Relaxed structures from a DFT study of these cases:
- a Si dangling bond (backed by one Ge, one O and one Si) with added S near the interface of HfO2/SiO2 on Si0.75Ge0.25(001) strained to Si
- a Si dangling bond (backed by one Ge, one O and one Si) near the interface of HfO2/SiO2 on Si0.75Ge0.25(001) strained to Si

They can include metastable forms and reference structures, such as a clean host or a free molecule. Learned potentials proposed many of the starting structures, and made any amorphous part.

A periodic cell (Ge22H3Hf33O130SSi100, charge +1), relaxed in HSE06:
289
Lattice="10.8885 0 0 0 10.8885 0 1.0626 -0.3853 38.1647" pbc="T T T"
O 2.85 2.771 0.119
Si 4.057 3.864 0.239
O 8.321 8.147 0.168
Si 9.489 9.275 0.217
Si 1.603 1.755 0.347
Si 2.011 7.076 0.3
Si 4.076 9.408 0.307
Si 7.214 6.993 0.419
Si 7.507 1.811 0.508
Si 9.142 3.579 0.517
Si 0.256 8.147 1.52
Ge 2.833 0.07 1.575
Si 8.526 0.06 1.649
Si 5.684 2.783 1.633
Si 3.081 5.52 1.645
Ge 5.595 8.193 1.653
Ge 0.073 2.767 1.787
Ge 8.307 5.401 1.762
Si 4.303 1.388 2.966
Ge 1.568 4.233 3.013
Si 9.819 6.803 2.984
Si 1.523 9.532 2.996
Ge 7.028 9.631 2.989
Si 4.34 6.815 3.129
Si 9.771 1.303 3.194
Si 6.918 4.102 3.159
Si 5.623 0.058 4.399
Si 8.353 2.726 4.446
Ge 2.939 2.754 4.377
Si 2.92 8.213 4.389
Ge 8.412 8.177 4.368
Si 0.263 -0.032 4.492
Si 0.214 5.527 4.46
Si 5.655 5.487 4.536
Si 1.593 1.384 5.823
Si 6.983 1.386 5.78
Si 4.264 4.123 5.808
Si 9.748 4.106 5.795
Si 7.048 6.846 5.842
Si 1.572 6.883 5.785
Si 9.746 9.539 5.8
Si 4.293 9.562 5.788
Ge 8.364 0.023 7.166
Si 2.974 0.061 7.183
Si 0.214 2.741 7.186
Ge 5.622 2.742 7.173
Ge 2.907 5.497 7.181
Si 8.432 5.493 7.177
Si 5.663 8.21 7.186
Ge 11.081 8.189 7.21
Si 4.293 1.389 8.604
Si 9.747 1.381 8.568
Si 1.541 4.122 8.57
Ge 7.032 4.144 8.555
Si 4.318 6.836 8.562
Si 9.736 6.817 8.616
Si 7.016 9.549 8.585
Ge 1.574 9.623 8.596
Si 5.693 0.048 9.943
Si 2.945 2.812 9.918
Si 5.663 5.497 9.942
Si 11.044 0.053 10.001
Ge 8.377 2.722 9.986
Si 11.095 5.464 9.974
Ge 2.954 8.188 9.976
Si 8.379 8.199 9.961
Si 1.539 1.498 11.234
Si 4.349 4.12 11.324
Si 9.701 4.157 11.337
Si 6.996 6.86 11.305
Si 4.366 9.584 11.284
Si 7.01 1.354 11.408
Si 1.557 6.809 11.359
Si 9.713 9.52 11.405
Ge 2.934 0.104 12.51
Ge 11.044 2.791 12.707
Ge 8.287 5.47 12.736
Si 3.067 5.574 12.653
Ge 5.696 8.237 12.743
Si 8.35 -0.012 12.801
Si 5.653 2.734 12.762
Si 11.092 8.132 12.774
Si 1.644 9.588 13.898
Si 4.305 1.292 14.049
Ge 1.786 4.123 13.973
Si 9.759 1.312 14.103
Si 6.931 4.103 14.195
Si 9.598 6.886 14.167
Si 4.265 6.953 14.165
Ge 6.997 9.598 14.352
Si 0.541 0.157 15.318
Si 2.716 2.411 15.268
Si 8.608 2.891 15.337
Si 3.284 8.784 15.346
Si 5.044 10.442 15.42
Si 5.795 5.78 15.478
Si 8.125 7.913 15.623
O 1.543 1.377 15.724
S 1.557 5.612 15.731
O 9.735 4.003 15.866
Si 10.396 5.476 15.869
O 7.004 6.778 15.956
O 8.071 2.102 16.663
O 3.162 3.113 16.651
O 11.218 10.226 16.73
H 5.288 0.005 16.818
O 2.539 8.668 16.831
O 5.036 5.42 16.874
O 8.88 8.098 17.094
O 10.118 5.819 17.709
Si 1.318 9.332 17.674
O 6.402 3.545 17.977
Si 7.755 2.683 18.138
Si 2.599 3.272 18.155
O 1.033 3.811 18.242
Si 9.813 7.475 18.249
Si 5.248 4.642 18.267
O 11.267 8.138 18.269
O 9.139 3.471 18.57
Si 10.475 4.382 18.715
O 2.696 1.825 18.825
O 3.772 4.199 18.806
O 1.944 10.187 18.884
O 7.345 1.526 19.148
O 5.921 5.534 19.433
Si 2.051 0.676 19.74
O 9.103 7.523 19.702
O 11.435 1.198 20.059
O 6.613 10.054 20.105
O 10.578 4.892 20.209
Si 7.476 0.522 20.398
O 9.08 0.253 20.506
Si 6.357 5.166 20.953
O 2.895 0.491 21.087
Si 10.324 1 21.189
O 7.808 4.532 21.228
Si 9.24 7.921 21.303
Hf 5.975 8.78 21.456
O 5.267 4.131 21.584
O 6.346 6.64 21.64
O 10.407 8.9 21.609
O 7.065 1.156 21.808
O 3.241 5.729 21.814
Hf 9.713 4.46 21.936
O 10.009 2.424 21.97
O 4.125 8.209 21.993
O 7.883 8.514 22.073
O 9.347 6.554 22.212
O 2.856 3.113 22.334
O 1.54 7.66 22.297
Si 3.881 4.343 22.354
O 10.885 0.232 22.497
Si 3.007 7.163 22.51
O 5.395 10.237 22.739
Hf 3.134 1.004 22.985
O 11.275 4.77 23.247
Hf 0.666 9.2 23.241
Hf 7.575 6.613 23.442
O 2.546 9.917 23.447
Hf 6.567 0.823 23.703
O 4.897 1.932 23.742
O 1.537 1.786 23.832
O 3.831 4.588 24
O 8.853 4.835 24.036
O 6.468 5.004 23.967
Hf 10.404 1.513 24.116
O 8.388 1.968 24.136
O 3.349 7.197 24.18
O 5.879 7.604 24.154
Hf 1.827 3.802 24.312
Hf 4.424 9.168 24.279
O 11.435 7.811 24.781
Hf 10.41 6.009 24.852
O 8.708 7.413 24.904
O 10.627 10.592 24.893
Hf 5.037 5.91 25.133
O 6.192 10.136 25.061
O 3.687 0.323 25.185
Hf 7.489 3.593 25.155
O 10.995 3.055 25.399
O 1.366 5.469 25.564
O 6.577 1.663 25.688
Hf 4.537 2.181 25.872
O 2.701 2.976 26.019
O 5.577 3.997 26.064
Hf 2.137 7.297 26.147
O 3.695 8.754 26.168
O 6.683 6.257 26.468
O 3.739 6.012 26.643
O 9.781 5.981 26.728
O 8.591 9.747 26.663
Hf 6.805 -0.269 26.925
Hf 8.293 7.562 26.919
Hf 10.51 10.404 26.944
O 1.445 0.753 27.003
O 7.98 3.742 27.045
O 1.269 9.099 27.01
Hf 3.002 10.449 27.054
O 9.919 1.439 27.184
Hf 0.928 2.691 27.309
O 4.684 0.86 27.482
O 6.501 8.793 27.716
Hf 6.506 4.902 28.041
O 1.921 6.873 28.199
O 9.971 7.917 28.15
O 7.254 1.123 28.337
O 10.38 3.9 28.34
Hf 8.866 2.483 28.528
O 2.244 3.76 28.457
O 4.91 3.646 28.593
Hf 3.367 5.451 28.633
O 8.024 6.161 28.677
Hf 9.957 5.846 28.886
O 5.211 6.371 28.988
O 2.763 9.698 29.01
O 10.614 10.309 29.02
Hf 0.826 8.494 29.122
Hf 5.593 1.864 29.362
O 0.918 1.854 29.503
Hf 5.766 8.31 29.548
O 7.297 3.459 29.554
O 5.396 10.462 29.791
O 3.727 1.491 30.044
O 11.055 6.927 30.253
O 9.265 1.856 30.411
Hf 2.353 2.955 30.352
O 2.887 5.089 30.515
O 7.376 8.2 30.533
Hf 10.891 0.471 30.734
Hf 3.598 10.346 30.667
O 9.547 4.633 30.902
O 4.405 8.465 31.042
O 0.912 9.344 31.029
O 5.856 2.484 31.395
Hf 7.932 3.232 31.551
O 1.945 0.837 31.752
O 1.067 3.673 31.814
Si 10.588 4.483 32.118
Si 7.718 8.398 32.097
O 3.517 3.38 32.206
O 7.079 4.91 32.246
Hf 11.166 7.855 32.298
O 9.883 0.085 32.427
O 2.405 7.201 32.412
O 9.179 7.838 32.35
O 7.472 9.942 32.478
Hf 2.523 5.177 32.611
Si 4.833 2.589 32.667
O 7.823 1.698 32.783
O 11.249 5.801 32.758
O 3.218 9.832 32.845
O 6.513 7.58 32.913
O 4.252 1.112 33.032
Si 8.417 0.238 33.082
Si 2.746 0.465 33.142
O 4.739 5.943 33.098
Hf 4.062 7.943 33.118
O 9.782 3.578 33.231
Si 6.387 5.931 33.252
O 5.43 3.299 34.008
O 11.192 8.698 34.093
O 1.93 0.776 34.462
O 2.447 5.196 34.571
O 8.272 0.06 34.706
O 7.194 5.836 34.667
Si 9.993 3.422 34.891
O 3.426 7.603 34.972
O 11.517 2.872 35.24
O 8.806 2.488 35.422
O 9.635 4.895 35.436
O 9.271 7.45 35.414
O 3.494 2.518 35.499
Si 5.118 2.776 35.537
Si 10.765 8.123 35.529
Si 1.962 1.942 35.598
Si 8.494 6.048 35.628
Si 2.452 6.442 35.597
Si 7.816 1.231 35.718
O 6.206 1.556 35.663
O 11.836 6.969 35.885
O 5.449 3.761 36.798
O 10.822 9.19 36.785
O 1.874 1.252 37.061
O 2.862 5.88 37.07
O 7.881 5.984 37.131
O 8.125 0.78 37.23
H 5.796 9.603 37.273
H 10.697 3.631 37.363
O 4.021 7.933 37.996

A periodic cell (Ge22H3Hf33O130SSi100, charge +1), relaxed in HSE06:
289
Lattice="10.8885 0 0 0 10.8885 0 1.0626 -0.3853 38.1647" pbc="T T T"
O 2.853 2.754 0.122
Si 4.055 3.851 0.233
O 8.324 8.131 0.174
Si 9.487 9.264 0.212
Si 1.606 1.735 0.337
Si 2.009 7.059 0.293
Si 4.081 9.386 0.287
Si 7.217 6.975 0.414
Si 7.507 1.796 0.499
Si 9.144 3.559 0.503
Si 0.258 8.134 1.504
Ge 2.84 0.05 1.554
Si 8.524 0.045 1.639
Si 5.685 2.77 1.62
Si 3.079 5.503 1.637
Ge 5.594 8.172 1.637
Ge 8.315 5.381 1.749
Ge 0.071 2.739 1.771
Si 4.308 1.369 2.944
Ge 1.565 4.204 2.987
Si 9.828 6.785 2.964
Si 1.529 9.512 2.975
Ge 7.027 9.609 2.968
Si 6.923 4.082 3.143
Si 4.343 6.794 3.113
Si 9.772 1.28 3.18
Ge 2.939 2.732 4.35
Ge 8.412 8.153 4.34
Si 5.624 0.034 4.373
Si 8.354 2.703 4.425
Si 0.219 5.499 4.43
Si 2.923 8.191 4.367
Si 5.659 5.464 4.517
Si 0.268 10.832 4.47
Si 1.596 1.363 5.793
Si 6.988 1.355 5.751
Si 4.269 4.094 5.781
Si 9.742 4.095 5.762
Si 1.594 6.833 5.752
Si 7.051 6.825 5.818
Si 4.295 9.541 5.76
Si 9.752 9.506 5.768
Si 2.975 0.036 7.149
Ge 8.369 -0.01 7.132
Si 0.219 2.74 7.133
Ge 5.618 2.703 7.137
Ge 11.077 8.117 7.147
Ge 2.942 5.476 7.173
Si 8.416 5.462 7.158
Si 5.666 8.189 7.155
Si 9.746 1.387 8.494
Si 1.553 4.098 8.531
Ge 7.001 4.115 8.528
Ge 1.581 9.538 8.501
Si 4.296 1.36 8.578
Si 4.362 6.815 8.565
Si 9.731 6.78 8.586
Si 7.011 9.522 8.553
Si 11.048 -0.003 9.83
Si 5.692 0.014 9.919
Ge 8.35 2.691 9.934
Si 2.955 2.794 9.883
Si 11.107 5.434 9.933
Ge 2.973 8.169 9.942
Si 8.371 8.165 9.923
Si 5.692 5.468 9.982
Si 1.591 1.327 11.066
Si 4.303 4.129 11.344
Si 9.738 4.074 11.264
Si 1.553 6.807 11.307
Si 4.402 9.528 11.278
Si 9.681 9.589 11.264
Si 6.984 1.341 11.381
Si 7.082 6.81 11.355
Ge 2.992 0.089 12.491
Ge 11.018 2.507 12.453
Si 11.105 8.278 12.568
Si 5.646 2.742 12.737
Si 2.972 5.562 12.7
Si 8.303 -0.056 12.758
Ge 8.466 5.408 12.796
Ge 5.689 8.15 12.756
Ge 1.626 3.892 13.699
Si 1.65 9.609 13.853
Si 9.729 1.25 14.046
Si 4.289 1.335 14.065
Si 9.771 7.123 14.097
Si 6.951 4.088 14.169
Si 4.217 6.917 14.213
Ge 6.978 9.541 14.341
Si 10.898 4.83 15.027
Si 2.628 2.45 15.239
Si 0.523 0.151 15.285
Si 8.587 2.837 15.3
Si 3.236 8.788 15.367
Si 5.023 10.44 15.405
Si 5.828 5.762 15.457
S 0.488 6.729 15.584
O 1.526 1.363 15.73
O 9.712 4.017 15.722
Si 8.181 7.91 15.668
O 7.081 6.732 15.844
O 2.997 3.33 16.539
O 8.114 2.111 16.669
O 11.159 10.225 16.679
H 5.296 -0.019 16.804
O 2.475 8.703 16.844
O 5.114 5.431 16.873
O 8.84 8.115 17.149
Si 1.25 9.39 17.695
O 6.425 3.527 17.991
Si 2.534 3.422 18.096
O 1.016 4.05 18.144
Si 7.813 2.706 18.157
O 9.992 5.945 18.184
Si 5.293 4.647 18.272
Si 9.753 7.533 18.382
O 11.186 8.288 18.392
O 9.181 3.497 18.56
O 2.596 1.952 18.721
O 3.785 4.242 18.744
Si 10.452 4.511 18.798
O 1.923 10.318 18.823
O 7.421 1.526 19.151
O 5.942 5.54 19.445
Si 2.021 0.801 19.689
O 8.979 7.78 19.801
O 11.406 1.294 20.057
O 6.635 10.085 20.143
Si 7.5 0.552 20.431
O 10.689 4.673 20.364
O 9.096 0.268 20.602
O 2.903 0.618 21.014
Si 6.369 5.185 20.974
Si 10.353 1.039 21.233
O 7.806 4.521 21.236
Si 9.168 8.001 21.402
Hf 5.97 8.805 21.478
O 5.251 4.171 21.595
O 6.368 6.664 21.653
O 7.047 1.213 21.818
O 3.222 5.768 21.83
O 10.338 8.951 21.778
Hf 9.689 4.465 22.005
O 4.126 8.231 22.01
O 9.997 2.418 22.076
O 9.287 6.575 22.219
O 7.829 8.571 22.221
O 2.834 3.157 22.336
O 1.534 7.715 22.311
Si 3.863 4.382 22.362
O 11.012 0.283 22.501
Si 2.995 7.201 22.529
O 5.378 10.271 22.749
Hf 3.121 1.046 22.942
O 11.26 4.813 23.308
Hf 0.68 9.242 23.299
O 2.576 9.969 23.436
Hf 7.557 6.647 23.497
Hf 6.556 0.849 23.709
O 4.869 1.945 23.748
O 1.566 1.823 23.881
O 3.818 4.617 24.012
O 6.451 5.019 23.983
Hf 10.416 1.545 24.13
O 8.836 4.867 24.101
O 8.385 1.983 24.178
O 3.331 7.229 24.2
O 5.857 7.62 24.197
Hf 1.825 3.834 24.342
Hf 4.416 9.208 24.305
O 11.444 7.83 24.824
Hf 10.407 6.034 24.899
O 8.714 7.441 24.948
O 10.628 10.611 24.901
O 6.201 10.154 25.065
O 3.694 0.329 25.233
Hf 7.476 3.612 25.18
Hf 5.023 5.925 25.153
O 10.988 3.072 25.422
O 1.359 5.487 25.618
O 6.553 1.679 25.7
Hf 4.517 2.191 25.883
O 2.694 3.01 26.053
O 5.564 4.012 26.087
Hf 2.137 7.317 26.177
O 3.691 8.774 26.197
O 6.683 6.266 26.485
O 3.736 6.029 26.669
O 8.593 9.766 26.687
O 9.771 5.994 26.772
Hf 6.808 -0.252 26.93
O 1.442 0.773 27.022
Hf 8.286 7.58 26.951
O 1.263 9.119 27.039
Hf 10.511 10.426 26.958
O 7.968 3.752 27.072
Hf 3.001 10.469 27.085
O 9.915 1.456 27.202
Hf 0.921 2.71 27.327
O 4.675 0.891 27.515
O 6.497 8.81 27.728
Hf 6.495 4.916 28.059
O 1.924 6.896 28.231
O 9.958 7.929 28.188
O 7.248 1.134 28.348
O 10.371 3.911 28.366
Hf 8.858 2.494 28.543
O 2.23 3.779 28.483
O 4.897 3.668 28.621
Hf 3.361 5.466 28.654
O 8.008 6.172 28.707
Hf 9.94 5.853 28.914
O 5.203 6.388 29.007
O 2.754 9.712 29.041
O 10.607 10.324 29.034
Hf 0.815 8.506 29.142
Hf 5.584 1.878 29.365
O 0.91 1.863 29.522
O 7.285 3.463 29.571
Hf 5.762 8.322 29.559
O 5.394 10.469 29.805
O 3.723 1.499 30.065
O 11.051 6.93 30.278
O 9.254 1.865 30.431
Hf 2.347 2.961 30.366
O 2.887 5.097 30.539
O 7.372 8.204 30.545
Hf 10.882 0.479 30.747
Hf 3.603 10.356 30.686
O 9.533 4.639 30.921
O 0.887 9.35 31.049
O 4.406 8.471 31.061
O 5.848 2.486 31.407
Hf 7.919 3.231 31.562
O 1.938 0.837 31.765
O 1.057 3.678 31.825
Si 10.577 4.484 32.132
Si 7.708 8.401 32.109
O 3.504 3.378 32.226
O 7.07 4.913 32.254
Hf 11.153 7.853 32.304
O 9.873 0.091 32.441
O 2.393 7.203 32.425
O 9.166 7.84 32.372
O 7.459 9.945 32.486
Hf 2.51 5.178 32.618
Si 4.822 2.588 32.674
O 7.808 1.7 32.804
O 11.235 5.8 32.779
O 6.502 7.582 32.925
O 3.209 9.83 32.862
O 4.244 1.11 33.045
Si 8.405 0.24 33.089
O 4.729 5.943 33.111
Hf 4.053 7.943 33.125
Si 2.738 0.463 33.151
O 9.774 3.571 33.242
Si 6.376 5.933 33.258
O 5.424 3.297 34.014
O 11.19 8.697 34.103
O 1.918 0.772 34.47
O 2.435 5.188 34.581
O 8.263 0.052 34.713
O 7.186 5.835 34.673
Si 9.984 3.415 34.897
O 3.418 7.598 34.985
O 11.509 2.868 35.251
O 8.8 2.482 35.439
O 9.63 4.888 35.444
O 9.266 7.444 35.424
O 3.487 2.515 35.509
Si 5.11 2.772 35.537
Si 10.761 8.117 35.532
Si 1.955 1.939 35.599
Si 8.489 6.041 35.627
Si 2.444 6.436 35.6
Si 7.807 1.224 35.719
O 6.197 1.551 35.673
O 11.831 6.967 35.904
O 5.443 3.758 36.798
O 10.814 9.188 36.787
O 1.87 1.24 37.06
O 2.855 5.86 37.071
O 7.876 5.971 37.131
O 8.114 0.762 37.23
H 5.8 9.576 37.251
H 10.706 3.617 37.356
O 4.022 7.913 37.989

A periodic cell (Ge22H3Hf33O130SSi100, net moment 1 μB), relaxed in HSE06:
289
Lattice="10.8885 0 0 0 10.8885 0 1.0626 -0.3853 38.1647" pbc="T T T"
O 2.842 2.76 0.107
Si 4.045 3.855 0.237
O 8.311 8.136 0.155
Si 9.476 9.267 0.213
Si 1.595 1.743 0.34
Si 1.998 7.064 0.298
Si 4.066 9.392 0.289
Si 7.203 6.984 0.412
Si 7.495 1.799 0.504
Si 9.13 3.562 0.504
Si 0.243 8.136 1.507
Si 8.512 0.048 1.641
Ge 2.824 0.055 1.556
Si 5.672 2.772 1.622
Si 3.067 5.507 1.639
Ge 5.582 8.18 1.638
Ge 8.296 5.387 1.743
Ge 0.061 2.749 1.772
Si 4.292 1.373 2.946
Ge 1.553 4.214 2.995
Si 9.807 6.787 2.962
Si 1.514 9.518 2.978
Ge 7.015 9.614 2.973
Si 6.909 4.089 3.143
Si 4.33 6.801 3.115
Si 9.761 1.287 3.181
Ge 8.398 8.156 4.344
Si 5.608 0.04 4.374
Ge 2.925 2.736 4.354
Si 8.341 2.711 4.426
Si 0.195 5.506 4.432
Si 2.907 8.197 4.369
Si 5.644 5.47 4.518
Si 0.253 10.839 4.473
Si 6.969 1.366 5.749
Si 1.558 6.854 5.749
Si 1.583 1.366 5.8
Si 4.25 4.102 5.782
Si 9.731 4.093 5.773
Si 7.038 6.829 5.821
Si 4.281 9.547 5.764
Si 9.734 9.515 5.772
Ge 8.347 -0.001 7.129
Ge 5.604 2.714 7.139
Si 2.963 0.042 7.157
Si 0.203 2.729 7.151
Ge 2.892 5.478 7.151
Si 8.409 5.471 7.161
Ge 11.063 8.147 7.168
Si 5.652 8.194 7.157
Si 9.73 1.366 8.512
Si 1.534 4.1 8.54
Ge 6.998 4.118 8.525
Si 4.303 6.819 8.524
Ge 1.567 9.571 8.536
Si 4.285 1.366 8.582
Si 9.719 6.794 8.593
Si 7 9.534 8.555
Si 5.679 0.021 9.928
Si 11.027 0.006 9.901
Ge 8.349 2.689 9.935
Si 2.943 2.794 9.891
Si 11.09 5.44 9.941
Si 5.621 5.469 9.91
Ge 2.958 8.173 9.944
Si 8.356 8.182 9.929
Si 1.552 1.394 11.123
Si 6.957 6.834 11.249
Si 4.312 4.118 11.332
Si 9.689 4.106 11.268
Si 1.557 6.801 11.312
Si 9.696 9.539 11.338
Si 4.367 9.552 11.285
Si 6.991 1.336 11.386
Ge 2.937 0.088 12.502
Ge 11.03 2.646 12.542
Ge 8.282 5.46 12.643
Si 5.649 2.729 12.743
Si 3.002 5.554 12.678
Ge 5.675 8.174 12.743
Si 11.09 8.168 12.667
Si 8.332 -0.034 12.779
Ge 1.625 4.055 13.843
Si 1.632 9.572 13.88
Si 4.282 1.318 14.045
Si 9.678 6.839 14.002
Si 9.751 1.302 14.064
Si 6.968 4.101 14.145
Si 4.222 6.916 14.199
Ge 7.041 9.508 14.328
Si 10.87 5.226 15.142
Si 2.649 2.472 15.237
Si 0.53 0.158 15.293
Si 8.698 2.966 15.303
Si 5.829 5.753 15.446
Si 3.266 8.788 15.353
Si 5.067 10.42 15.371
Si 8.251 7.81 15.619
O 1.543 1.369 15.697
O 9.833 4.092 15.746
O 7.055 6.742 15.878
S 1.577 6.04 16.109
O 8.164 2.211 16.647
O 3.096 3.202 16.604
O 11.19 10.255 16.713
H 5.32 -0.019 16.769
O 5.129 5.385 16.867
O 2.556 8.79 16.857
O 8.93 8.033 17.099
Si 1.289 9.391 17.691
Si 2.596 3.343 18.136
O 6.46 3.527 18.062
O 10.081 5.886 18.142
Si 7.853 2.711 18.155
O 1.057 3.874 18.279
Si 5.306 4.636 18.276
Si 9.829 7.474 18.341
O 11.247 8.245 18.353
O 9.212 3.472 18.637
O 2.715 1.881 18.791
O 3.817 4.213 18.784
Si 10.512 4.461 18.808
O 1.919 10.27 18.889
O 7.466 1.485 19.107
O 5.94 5.556 19.449
Si 2.06 0.758 19.723
O 9.052 7.72 19.774
O 0.566 1.296 20.085
O 6.665 10.07 20.131
Si 7.529 0.543 20.405
O 10.703 4.718 20.379
O 9.124 0.261 20.604
Si 6.368 5.182 20.967
O 2.916 0.561 21.07
Si 10.379 1.034 21.231
O 7.809 4.534 21.259
Si 9.204 7.974 21.371
Hf 5.991 8.794 21.454
O 5.263 4.158 21.601
O 6.357 6.655 21.665
O 7.064 1.204 21.794
O 3.239 5.76 21.839
O 10.356 8.94 21.769
Hf 9.704 4.46 21.991
O 10.016 2.411 22.079
O 4.147 8.231 22.055
O 9.316 6.569 22.231
O 7.85 8.544 22.177
O 1.551 7.705 22.319
O 2.84 3.148 22.352
Si 3.876 4.37 22.366
O 11.02 0.274 22.511
Si 3.01 7.19 22.54
O 5.418 10.252 22.74
Hf 3.125 1.035 22.971
O 11.268 4.807 23.315
Hf 0.688 9.234 23.294
Hf 7.571 6.63 23.48
O 2.583 9.952 23.464
Hf 6.571 0.849 23.687
O 4.889 1.942 23.742
O 1.565 1.822 23.894
O 3.832 4.604 24.019
O 6.462 5.009 23.991
Hf 10.421 1.542 24.125
O 8.845 4.864 24.109
O 8.392 1.983 24.17
O 3.343 7.21 24.212
O 5.877 7.606 24.209
Hf 1.832 3.832 24.343
Hf 4.441 9.187 24.284
O 11.451 7.827 24.825
Hf 10.415 6.032 24.892
O 8.715 7.436 24.942
O 10.628 10.608 24.904
O 6.208 10.157 25.058
O 3.699 0.343 25.226
Hf 7.49 3.608 25.18
Hf 5.035 5.919 25.155
O 10.991 3.071 25.428
O 1.367 5.486 25.622
O 6.566 1.676 25.697
Hf 4.532 2.192 25.877
O 2.705 3.006 26.058
O 5.578 4.01 26.098
Hf 2.148 7.317 26.172
O 3.702 8.777 26.186
O 6.689 6.267 26.496
O 3.747 6.027 26.673
O 8.598 9.762 26.684
O 9.775 5.994 26.769
Hf 6.816 -0.247 26.918
Hf 8.292 7.577 26.943
O 1.447 0.77 27.021
O 1.274 9.118 27.035
Hf 10.517 10.422 26.954
O 7.978 3.751 27.076
Hf 3.011 10.47 27.07
O 9.92 1.451 27.205
Hf 0.929 2.708 27.323
O 4.684 0.892 27.511
O 6.495 8.819 27.725
Hf 6.503 4.915 28.062
O 1.935 6.898 28.23
O 9.969 7.931 28.181
O 7.253 1.134 28.348
O 10.378 3.91 28.365
Hf 8.865 2.494 28.542
O 2.233 3.782 28.483
O 4.901 3.673 28.63
Hf 3.37 5.466 28.654
O 8.018 6.17 28.71
Hf 9.949 5.855 28.907
O 5.209 6.391 29.011
O 2.765 9.714 29.033
O 10.614 10.323 29.035
Hf 0.825 8.506 29.138
Hf 5.589 1.876 29.366
O 0.915 1.863 29.522
O 7.29 3.46 29.573
Hf 5.762 8.329 29.553
O 5.397 10.479 29.813
O 3.724 1.503 30.061
O 11.057 6.932 30.273
O 9.261 1.865 30.431
Hf 2.351 2.965 30.364
O 2.888 5.1 30.538
O 7.374 8.212 30.537
Hf 10.887 0.48 30.745
Hf 3.601 10.36 30.683
O 9.537 4.64 30.918
O 0.901 9.351 31.046
O 4.405 8.476 31.058
O 5.85 2.487 31.408
Hf 7.924 3.232 31.561
O 1.942 0.838 31.764
O 1.059 3.679 31.825
Si 10.579 4.486 32.13
Si 7.71 8.402 32.101
O 3.506 3.38 32.223
O 7.069 4.915 32.246
Hf 11.157 7.856 32.301
O 9.876 0.089 32.439
O 2.394 7.206 32.422
O 9.168 7.841 32.36
O 7.463 9.945 32.485
Hf 2.512 5.18 32.617
Si 4.825 2.591 32.675
O 7.812 1.699 32.797
O 11.237 5.803 32.776
O 6.505 7.583 32.916
O 3.212 9.833 32.863
O 4.246 1.113 33.044
Si 8.409 0.24 33.088
O 4.73 5.946 33.104
Hf 4.053 7.946 33.122
Si 2.74 0.466 33.152
O 9.772 3.575 33.239
Si 6.377 5.934 33.252
O 5.424 3.303 34.014
O 11.185 8.703 34.097
O 1.916 0.775 34.467
O 2.439 5.192 34.579
O 8.263 0.055 34.711
O 7.186 5.837 34.664
Si 9.982 3.419 34.897
O 3.419 7.6 34.979
O 11.507 2.872 35.241
O 8.795 2.485 35.43
O 9.625 4.893 35.44
O 9.263 7.448 35.411
O 3.484 2.518 35.498
Si 5.107 2.776 35.538
Si 10.757 8.122 35.529
Si 1.952 1.943 35.599
Si 8.485 6.047 35.625
Si 2.443 6.44 35.6
Si 7.804 1.226 35.719
O 6.194 1.553 35.664
O 11.827 6.969 35.887
O 5.439 3.761 36.796
O 10.81 9.19 36.783
O 1.863 1.245 37.056
O 2.846 5.865 37.07
O 7.865 5.98 37.123
O 8.11 0.767 37.227
H 5.781 9.582 37.25
H 10.685 3.61 37.35
O 4.009 7.917 37.984
